Relaxed surfaces of YCsTe4 (I4/mcm)

Miller indices refer to the conventional cell with roughly a = 6.9 Å, c = 18.9 Å. A slab's termination, or an adsorbate's site, needn't be the most stable one. Unless it was free, the lattice is the bulk crystal's, which may come from another functional.

A (001) slab (4 Cs, 16 Te and 4 Y atoms), relaxed in r2SCAN+rVV10:
24
Lattice="6.8583 0 0 0 6.8583 0 0 0 35.1891" pbc="T T F"
Cs 0 0 8.497
Te 2.457 1.009 11.065
Te 5.85 2.457 11.065
Te 1.009 4.401 11.065
Te 4.401 5.85 11.065
Y 0 0 12.895
Y 3.429 3.429 12.884
Te 4.419 0.991 14.709
Te 0.991 2.439 14.709
Te 5.868 4.419 14.709
Te 2.439 5.868 14.709
Cs 0 0 17.596
Cs 3.429 3.429 17.593
Te 4.42 0.99 20.48
Te 0.99 2.438 20.48
Te 5.868 4.42 20.48
Te 2.438 5.868 20.48
Y 0 0 22.306
Y 3.429 3.429 22.294
Te 2.421 0.972 24.124
Te 5.886 2.421 24.124
Te 0.972 4.438 24.124
Te 4.438 5.886 24.124
Cs 3.429 3.429 26.692

A (001) slab (4 Cs, 16 Te and 4 Y atoms), relaxed in r2SCAN+rVV10 with the first 8 atoms held:
24
Lattice="6.8583 0 0 0 6.8583 0 0 0 32.3063" pbc="T T F"
Y 0 0 12.892
Y 3.429 3.429 12.892
Te 2.439 0.99 14.712
Te 5.868 2.439 14.712
Te 0.99 4.419 14.712
Te 4.419 5.868 14.712
Cs 0 0 17.595
Cs 3.429 3.429 17.595
Cs 0 0 8.381
Cs 3.429 3.429 8.381
Te 4.435 1.006 11.049
Te 1.006 2.424 11.049
Te 5.853 4.435 11.049
Te 2.424 5.853 11.049
Te 2.441 0.989 20.4
Te 5.87 2.441 20.4
Te 0.989 4.418 20.4
Te 4.418 5.87 20.4
Y 0 0 22.301
Y 3.429 3.429 22.301
Te 4.418 0.988 24.104
Te 0.988 2.441 24.104
Te 5.87 4.418 24.104
Te 2.441 5.87 24.104

A (110) slab (6 Cs, 24 Te and 6 Y atoms), relaxed in r2SCAN+rVV10:
36
Lattice="9.6991 0 0 -4.8495 9.4046 0 0 0 30.9286" pbc="T T F"
Te 7.561 3.839 8.31
Te 2.138 5.566 8.31
Te 2.514 3.061 9.341
Te -2.514 6.344 9.341
Cs 0.036 0.024 10.516
Cs -0.036 9.38 10.516
Y 0 4.702 10.638
Y 4.85 4.702 10.698
Te 7.273 2.882 11.491
Te 2.426 6.522 11.491
Te 1.009 2.877 13.046
Te -1.009 6.527 13.046
Te 3.816 2.852 13.057
Te 5.883 6.552 13.057
Te 7.255 2.849 14.372
Te 2.444 6.556 14.372
Cs 0 0.013 15.464
Y 0 4.702 15.464
Y 4.85 4.702 15.464
Cs 0 9.391 15.464
Te 2.444 2.849 16.557
Te -2.444 6.556 16.557
Te -1.009 2.877 17.882
Te 5.883 2.852 17.871
Te 1.009 6.527 17.882
Te 3.816 6.552 17.871
Te 2.426 2.882 19.438
Te -2.426 6.522 19.438
Y 4.85 4.702 20.231
Y 0 4.702 20.291
Cs 9.663 0.024 20.413
Cs 0.036 9.38 20.413
Te 7.185 3.061 21.587
Te 2.514 6.344 21.587
Te 2.138 3.839 22.619
Te -2.138 5.566 22.619

A (114) slab (8 Cs, 32 Te and 8 Y atoms), relaxed in r2SCAN+rVV10 with the first 20 atoms held:
48
Lattice="9.6991 0 0 4.8495 13.5099 0 0 0 29.12" pbc="T T F"
Y 4.85 3.273 12.159
Y 9.699 3.273 12.159
Cs 4.85 10.028 12.159
Cs 9.699 10.028 12.159
Te 5.874 0.266 12.541
Te 8.675 0.266 12.541
Te 2.425 5.275 12.752
Te 7.274 12.771 13.515
Te 7.274 3.804 14.178
Te 12.124 11.3 14.942
Te 1.024 2.799 15.153
Te 3.825 2.799 15.153
Cs 4.85 6.547 15.535
Cs 9.699 6.547 15.535
Y 4.85 13.302 15.535
Y 9.699 13.302 15.535
Te 5.874 10.294 15.917
Te 8.675 10.294 15.917
Te 7.274 1.794 16.128
Te 12.124 9.289 16.891
Te 7.274 4.894 8.187
Te 3.849 9.507 8.266
Te 10.7 9.507 8.266
Cs 4.844 13.394 8.819
Cs 9.704 13.394 8.819
Te 3.825 3.874 9.142
Te 10.724 3.874 9.142
Te 7.274 8.914 9.073
Y 5.039 6.849 9.181
Y 9.509 6.849 9.181
Te 7.274 2.799 10.071
Te 12.124 7.324 10.833
Te 2.425 1.264 11.534
Te 5.881 6.289 12.032
Te 8.667 6.289 12.032
Te 2.425 0.269 17.617
Te 10.73 12.914 18.576
Te 13.518 12.914 18.576
Te 7.274 5.883 18.666
Y 4.751 9.975 18.818
Y 9.798 9.975 18.818
Cs 4.79 3.064 18.981
Cs 9.759 3.064 18.981
Te 3.953 6.975 19.371
Te 10.596 6.975 19.371
Te 7.274 8.5 19.64
Te 7.274 11.859 19.679
Te 12.124 9.455 20.764

A (112) slab (12 Cs, 48 Te and 12 Y atoms), relaxed in r2SCAN+rVV10 with the first 28 atoms held:
72
Lattice="10.5813 0 0 0 19.3981 0 0 0 29.3107" pbc="T T F"
Cs 6.136 0 12.5
Cs 6.136 4.85 12.5
Cs 6.136 9.699 12.5
Cs 6.136 14.549 12.5
Te 9.168 2.425 12.911
Te 9.168 12.124 12.911
Te 2.463 1.024 13.334
Te 2.463 3.825 13.334
Te 2.463 10.724 13.334
Te 2.463 13.524 13.334
Te 1.821 7.274 14.579
Te 1.821 16.973 14.579
Y 10.315 0 14.655
Y 10.315 4.85 14.655
Te 8.229 7.274 14.732
Y 10.315 9.699 14.655
Y 10.315 14.549 14.655
Te 8.229 16.973 14.732
Te 7.587 1.024 15.977
Te 7.587 3.825 15.977
Te 7.587 10.724 15.977
Te 7.587 13.524 15.977
Te 0.882 2.425 16.4
Te 0.882 12.124 16.4
Cs 3.913 0 16.81
Cs 3.913 4.85 16.81
Cs 3.913 9.699 16.81
Cs 3.913 14.549 16.81
Cs 7.989 7.234 8.244
Cs 7.998 16.999 8.251
Te 0.99 7.252 8.4
Te 1.003 16.981 8.426
Te 4.628 18.381 9.119
Te 2.599 2.441 9.16
Te 4.624 5.86 9.161
Te 4.654 8.638 9.188
Te 2.702 12.114 9.24
Te 4.661 15.6 9.195
Te 10.56 2.422 10.179
Y 1.816 5.174 10.333
Y 1.82 9.37 10.307
Te 0.034 12.122 10.271
Y 1.834 14.858 10.349
Y 1.838 19.083 10.333
Te 9.687 5.885 11.717
Te 9.695 8.674 11.721
Te 9.692 15.577 11.717
Te 9.702 18.366 11.709
Te 3.189 7.291 12.183
Te 3.194 16.971 12.174
Te 6.892 7.259 17.201
Te 6.86 17.054 17.159
Te 0.319 5.868 17.618
Te 0.318 8.656 17.637
Te 0.279 15.583 17.582
Te 0.273 18.372 17.598
Y 8.172 4.82 18.816
Te 10.189 2.403 18.909
Y 8.179 9.545 18.909
Te 9.902 12.149 18.926
Y 8.131 14.902 19.029
Y 8.102 19.32 18.969
Te 6.312 2.442 19.52
Te 5.468 8.871 20.249
Te 7.163 12.199 20.185
Te 5.338 15.637 20.231
Te 5.386 18.438 20.179
Te 9.247 17.124 20.831
Te 8.99 6.991 20.863
Cs 1.785 0.094 21.042
Te 6.321 6.35 21.013
Cs 1.613 14.563 21.061
